Relaxed structures: P42/n Nb3Si(100) on I4/mmm Ba4Sb2O(001)

1 cell of Nb3Si(100) on 2 of Ba4Sb2O(001), with [001] along [010]; the film is strained by +2.9% and +1.1% in the plane and −2.0% along its normal. The learned potential PET-MAD placed the film on the substrate, for up to three pairs of terminations. DFT then relaxed up to 6 Å on each side of the interface, with the rest of the substrate held and the rest of the film rigid, and the same atoms of each slab alone.

The interface (24 Ba, 36 Nb, 6 O, 12 Sb and 12 Si atoms), relaxed in r2SCAN+rVV10:
90
Lattice="5.2513 0 0 0 10.5025 0 0 0 53.76" pbc="T T F"
Ba 0 0.003 6.783
Ba 0 5.254 6.783
Sb 2.627 2.626 7.35
Sb 2.627 7.878 7.35
O 0.005 0.003 9.419
O 0.005 5.254 9.419
Ba 2.623 0 9.767
Ba 0.003 2.629 9.77
Ba 2.623 5.251 9.767
Ba 0.003 7.88 9.77
Sb 2.626 2.626 12.404
Sb 2.626 7.877 12.404
Ba 0 0 13.004
Ba 0 5.251 13.004
Ba 2.626 2.626 15.903
Ba 2.626 7.877 15.903
Sb 0 0 16.503
Sb 0 5.251 16.503
Ba 2.626 0 19.011
Ba 0 2.626 19.011
O 2.626 2.626 19.011
Ba 2.626 5.251 19.011
Ba 0 7.877 19.011
O 2.626 7.877 19.011
Sb 0 0 21.52
Sb 0 5.251 21.52
Ba 2.626 2.626 22.119
Ba 2.626 7.877 22.119
Ba 0 0 25.019
Ba 0 5.251 25.019
Sb 2.626 2.626 25.619
Sb 2.626 7.877 25.619
O 0 10.491 27.778
Ba 5.249 2.587 28.033
O 5.249 5.247 27.968
Ba 2.624 5.243 28.084
Ba 0.01 7.9 28.051
Ba 2.627 10.5 28.096
Sb 2.609 2.578 30.609
Sb 2.665 7.942 30.655
Ba 5.223 5.225 30.981
Ba 0.011 10.427 31.297
Nb 1.853 4.035 33.126
Nb 3.511 6.706 33.117
Nb 2.664 1.636 33.5
Si 5.227 2.262 33.596
Si 0.14 8.375 33.942
Nb 2.716 9.091 33.972
Nb 4.104 4.415 34.571
Nb 1.379 6.195 34.785
Nb 5.069 0.166 35.124
Nb 1.38 3.027 35.746
Si 2.392 0.407 35.768
Nb 3.906 7.373 35.902
Nb 1.158 8.636 36.58
Si 2.754 5.021 36.68
Nb 3.866 2.29 36.757
Nb 0.086 5.225 37.253
Nb 3.713 9.688 37.728
Nb 1.091 1.083 37.892
Nb 2.446 6.868 38.52
Si 5.049 7.499 38.457
Nb 2.452 3.813 38.91
Si 5.05 3.179 38.972
Nb 1.079 9.58 39.547
Nb 3.715 0.994 39.689
Nb 0.075 5.473 40.178
Nb 3.808 8.347 40.644
Si 2.74 5.651 40.771
Nb 1.188 2.065 40.851
Nb 3.965 3.361 41.58
Si 2.417 10.282 41.659
Nb 1.346 7.584 41.785
Nb 5.098 10.471 42.303
Nb 1.407 4.394 42.71
Nb 4.08 6.42 42.863
Nb 2.648 1.6 43.583
Si 0.013 2.244 43.562
Si 0.138 8.459 43.95
Nb 2.725 9.086 43.956
Nb 4.035 4.439 44.484
Nb 1.428 6.232 44.608
Nb 5.186 0.175 45.249
Nb 1.378 3.181 45.581
Nb 4.052 7.284 45.78
Si 2.526 0.374 45.969
Nb 4.013 2.619 46.278
Nb 1.4 8.216 46.33
Si 2.769 5.153 46.812
Nb 0.131 5.293 46.999

The strained slab of P42/n Nb3Si(100) alone (36 Nb and 12 Si atoms), relaxed in r2SCAN+rVV10:
48
Lattice="5.2513 0 0 0 10.5025 0 0 0 28" pbc="T T F"
Nb 1.557 4.181 7.074
Nb 3.967 6.472 7.107
Si 5.103 2.189 7.455
Nb 2.463 1.746 7.562
Si 0.239 8.408 7.92
Nb 2.839 8.955 8.105
Nb 4.067 4.394 8.486
Nb 1.409 6.157 8.684
Nb 5.096 0.179 9.077
Si 2.424 0.394 9.721
Nb 1.326 3.052 9.66
Nb 3.984 7.297 9.842
Si 2.747 5.001 10.644
Nb 1.222 8.625 10.567
Nb 3.854 2.289 10.739
Nb 0.086 5.186 11.226
Nb 3.751 9.665 11.678
Nb 1.109 1.068 11.86
Si 5.081 7.483 12.425
Nb 2.477 6.852 12.488
Si 5.082 3.163 12.94
Nb 2.483 3.797 12.878
Nb 1.111 9.564 13.515
Nb 3.747 0.978 13.657
Nb 0.107 5.457 14.146
Nb 3.839 8.331 14.612
Si 2.772 5.635 14.739
Nb 1.22 2.049 14.819
Nb 3.997 3.345 15.547
Si 2.449 10.266 15.627
Nb 1.377 7.568 15.753
Nb 5.13 10.455 16.271
Nb 1.438 4.378 16.678
Nb 4.111 6.404 16.831
Si 0.045 2.228 17.53
Nb 2.679 1.584 17.551
Si 0.17 8.443 17.918
Nb 2.756 9.07 17.924
Nb 4.066 4.423 18.453
Nb 1.46 6.216 18.576
Nb 5.218 0.159 19.217
Nb 1.409 3.165 19.549
Nb 4.084 7.268 19.748
Si 2.558 0.358 19.937
Nb 4.045 2.603 20.246
Nb 1.431 8.2 20.298
Si 2.8 5.137 20.78
Nb 0.162 5.277 20.967

The interface (24 Ba, 36 Nb, 6 O, 12 Sb and 12 Si atoms), relaxed in r2SCAN+rVV10:
90
Lattice="5.2513 0 0 0 10.5025 0 0 0 53.76" pbc="T T F"
Ba 0 0.003 6.789
Ba 0 5.254 6.789
Sb 2.627 2.626 7.356
Sb 2.627 7.878 7.356
O 0.005 0.003 9.425
O 0.005 5.254 9.425
Ba 2.623 0 9.773
Ba 0.003 2.629 9.776
Ba 2.623 5.251 9.773
Ba 0.003 7.88 9.776
Sb 2.626 2.626 12.41
Sb 2.626 7.877 12.41
Ba 0 0 13.01
Ba 0 5.251 13.01
Ba 2.626 2.626 15.909
Ba 2.626 7.877 15.909
Sb 0 0 16.509
Sb 0 5.251 16.509
Ba 2.626 0 19.017
Ba 0 2.626 19.017
O 2.626 2.626 19.017
Ba 2.626 5.251 19.017
Ba 0 7.877 19.017
O 2.626 7.877 19.017
Sb 0 0 21.526
Sb 0 5.251 21.526
Ba 2.626 2.626 22.125
Ba 2.626 7.877 22.125
Ba 0 0 25.025
Ba 0 5.251 25.025
Sb 2.626 2.626 25.624
Sb 2.626 7.877 25.624
O 5.247 10.485 27.75
O 0.002 5.254 27.894
Ba 2.617 0.003 28.01
Ba 0.02 2.649 28.005
Ba 5.244 7.829 28.041
Ba 2.631 5.229 28.203
Ba 5.182 10.429 30.594
Sb 2.692 2.503 30.713
Sb 2.591 8.005 30.955
Ba 0.024 5.158 31.226
Nb 2.426 0.193 32.983
Si 4.99 0.342 33.484
Nb 3.673 2.792 33.629
Nb 1.272 7.593 33.648
Nb 3.742 8.584 34.219
Si 5.248 4.941 34.254
Nb 1.095 2.277 34.51
Nb 2.6 5.241 34.804
Nb 1.071 9.645 35.447
Nb 3.68 0.982 35.607
Nb 5.027 6.835 36.146
Si 2.386 7.448 36.108
Si 2.471 3.179 36.531
Nb 5.089 3.799 36.575
Nb 3.675 9.506 37.222
Nb 1.095 1.008 37.361
Nb 2.666 5.451 37.792
Nb 1.166 8.33 38.29
Si 0.098 5.633 38.417
Nb 3.797 2.048 38.498
Nb 1.323 3.344 39.226
Si 5.026 10.265 39.305
Nb 3.954 7.567 39.431
Nb 2.441 10.435 39.899
Nb 4.047 4.416 40.381
Nb 1.432 6.34 40.529
Si 2.712 2.232 41.103
Nb 0.063 1.603 41.166
Si 2.718 8.414 41.622
Nb 0.065 9.049 41.56
Nb 1.436 4.317 42.193
Nb 4.04 6.22 42.376
Nb 2.465 0.212 42.797
Nb 3.948 3.085 43.3
Si 5.053 0.396 43.386
Nb 1.312 7.289 43.5
Nb 3.803 8.617 44.199
Si 0.109 4.995 44.322
Nb 1.218 2.347 44.385
Nb 2.691 5.226 44.979
Nb 1.129 9.752 45.355
Nb 3.749 1.035 45.526
Nb 4.968 6.95 45.945
Si 2.323 7.492 46.165
Nb 0.067 3.621 46.468
Si 2.664 3.217 46.61
Nb 3.829 9.492 46.921
Nb 1.073 1.172 47.006

The strained slab of P42/n Nb3Si(100) alone (36 Nb and 12 Si atoms), relaxed in r2SCAN+rVV10:
48
Lattice="5.2513 0 0 0 10.5025 0 0 0 28" pbc="T T F"
Nb 2.371 0.096 7.05
Si 4.96 0.31 7.199
Nb 1.119 7.467 7.735
Nb 3.758 2.768 7.812
Si 0.078 4.92 8.069
Nb 3.732 8.606 8.223
Nb 1.125 2.214 8.449
Nb 2.654 5.234 8.765
Nb 1.082 9.628 9.384
Nb 3.735 0.936 9.567
Nb 5.063 6.789 10.083
Si 2.402 7.428 10.095
Si 2.489 3.146 10.464
Nb 5.088 3.78 10.489
Nb 3.679 9.496 11.178
Nb 1.099 0.988 11.327
Nb 2.677 5.4 11.755
Nb 1.172 8.301 12.247
Si 0.104 5.605 12.374
Nb 3.804 2.019 12.455
Nb 1.329 3.316 13.183
Si 5.033 10.236 13.262
Nb 3.961 7.538 13.388
Nb 2.447 10.407 13.857
Nb 4.054 4.387 14.338
Nb 1.438 6.311 14.486
Nb 0.069 1.574 15.123
Si 2.719 2.203 15.06
Nb 0.071 9.021 15.517
Si 2.724 8.385 15.579
Nb 1.442 4.289 16.151
Nb 4.046 6.191 16.334
Nb 2.471 0.184 16.755
Si 5.059 0.367 17.343
Nb 3.954 3.057 17.257
Nb 1.318 7.261 17.457
Nb 3.81 8.588 18.156
Nb 1.225 2.318 18.342
Si 0.116 4.966 18.279
Nb 2.697 5.197 18.936
Nb 1.135 9.724 19.312
Nb 3.756 1.007 19.483
Nb 4.974 6.921 19.902
Si 2.329 7.464 20.122
Nb 0.074 3.592 20.425
Si 2.67 3.188 20.567
Nb 3.835 9.463 20.878
Nb 1.079 1.144 20.963

The interface (24 Ba, 36 Nb, 6 O, 12 Sb and 12 Si atoms), relaxed in r2SCAN+rVV10:
90
Lattice="5.2513 0 0 0 10.5025 0 0 0 53.76" pbc="T T F"
Ba 0 0.003 6.655
Ba 0 5.254 6.655
Sb 2.627 2.626 7.222
Sb 2.627 7.878 7.222
O 0.005 0.003 9.291
O 0.005 5.254 9.291
Ba 2.623 0 9.639
Ba 0.003 2.629 9.642
Ba 2.623 5.251 9.639
Ba 0.003 7.88 9.642
Sb 2.626 2.626 12.276
Sb 2.626 7.877 12.276
Ba 0 0 12.876
Ba 0 5.251 12.876
Ba 2.626 2.626 15.775
Ba 2.626 7.877 15.775
Sb 0 0 16.375
Sb 0 5.251 16.375
Ba 2.626 0 18.884
Ba 0 2.626 18.884
O 2.626 2.626 18.884
Ba 2.626 5.251 18.884
Ba 0 7.877 18.884
O 2.626 7.877 18.884
Sb 0 0 21.392
Sb 0 5.251 21.392
Ba 2.626 2.626 21.992
Ba 2.626 7.877 21.992
Ba 0 0 24.891
Ba 0 5.251 24.891
Sb 2.626 2.626 25.491
Sb 2.626 7.877 25.491
O 0.008 5.269 27.622
O 0.006 0.007 27.775
Ba 5.238 2.674 27.922
Ba 0.013 7.859 27.901
Ba 2.63 10.481 27.909
Ba 2.632 5.29 27.989
Sb 2.592 2.608 30.426
Sb 2.679 7.875 30.57
Ba 0.013 0.032 30.83
Ba 0.065 5.509 31.364
Si 4.193 2.519 32.632
Nb 2.734 9.579 32.962
Nb 1.541 2.493 33.215
Nb 2.897 6.986 33.696
Nb 0.102 8.992 33.887
Si 1.376 4.822 34.352
Nb 3.961 4.292 34.467
Nb 4.152 1.082 34.794
Si 1.558 0.463 34.867
Nb 0.162 6.918 35.381
Nb 2.792 8.763 35.666
Nb 1.266 2.749 36.035
Si 3.842 2.948 36.641
Nb 2.699 5.642 36.573
Nb 0.13 9.874 36.781
Nb 2.608 0.675 37.479
Si 4.165 7.553 37.558
Nb 5.224 4.89 37.662
Nb 1.491 7.744 38.144
Nb 5.135 1.719 38.623
Nb 2.498 3.643 38.771
Si 1.216 10.038 39.348
Nb 3.863 9.407 39.411
Nb 3.87 6.352 39.801
Si 1.217 5.718 39.863
Nb 2.497 1.617 40.438
Nb 5.133 3.533 40.58
Nb 1.493 8.012 41.069
Nb 5.226 0.384 41.535
Nb 2.606 4.604 41.742
Si 4.158 8.19 41.662
Nb 0.134 5.913 42.446
Si 3.854 2.319 42.547
Nb 2.743 10.13 42.664
Nb 1.29 2.494 43.194
Nb 2.849 6.995 43.648
Nb 0.213 8.869 43.792
Si 1.518 4.811 44.338
Nb 4.104 4.162 44.407
Nb 4.048 1.115 44.847
Si 1.443 0.485 44.859
Nb 0.173 6.78 45.464
Nb 2.833 8.818 45.546
Nb 1.34 2.808 46.06
Nb 2.972 5.745 46.281
Nb 0.094 9.572 46.569
Si 3.899 3.029 46.76
Nb 2.779 0.573 47.111

The strained slab of P42/n Nb3Si(100) alone (36 Nb and 12 Si atoms), relaxed in r2SCAN+rVV10:
48
Lattice="5.2513 0 0 0 10.5025 0 0 0 28" pbc="T T F"
Si 3.902 2.188 6.725
Nb 3.038 10.183 7.173
Nb 1.336 2.347 7.436
Nb 0.11 9.095 8.042
Nb 3.044 6.939 8.058
Si 1.366 4.818 8.391
Nb 3.957 4.161 8.484
Si 1.575 0.472 9.143
Nb 4.177 1.152 9.1
Nb 0.226 6.966 9.554
Nb 2.861 8.793 9.79
Nb 1.309 2.816 10.201
Nb 2.751 5.64 10.64
Si 3.87 3.045 10.832
Nb 0.161 9.853 10.981
Nb 2.641 0.718 11.684
Si 4.171 7.561 11.72
Nb 0.019 4.943 11.824
Nb 1.51 7.77 12.313
Nb 5.153 1.745 12.793
Nb 2.517 3.67 12.94
Si 1.234 10.064 13.518
Nb 3.882 9.433 13.581
Si 1.235 5.745 14.033
Nb 3.888 6.379 13.97
Nb 2.515 1.643 14.608
Nb 5.151 3.559 14.749
Nb 1.511 8.038 15.238
Nb 5.244 0.41 15.704
Si 4.176 8.216 15.831
Nb 2.624 4.631 15.912
Nb 0.152 5.94 16.615
Si 3.872 2.345 16.716
Nb 2.761 10.156 16.833
Nb 1.309 2.52 17.363
Nb 2.868 7.021 17.817
Nb 0.232 8.895 17.961
Si 1.536 4.837 18.507
Nb 4.122 4.188 18.576
Si 1.461 0.512 19.028
Nb 4.066 1.141 19.017
Nb 0.192 6.807 19.633
Nb 2.851 8.844 19.715
Nb 1.358 2.834 20.229
Nb 2.99 5.772 20.45
Nb 0.112 9.598 20.738
Si 3.917 3.055 20.929
Nb 2.798 0.599 21.281
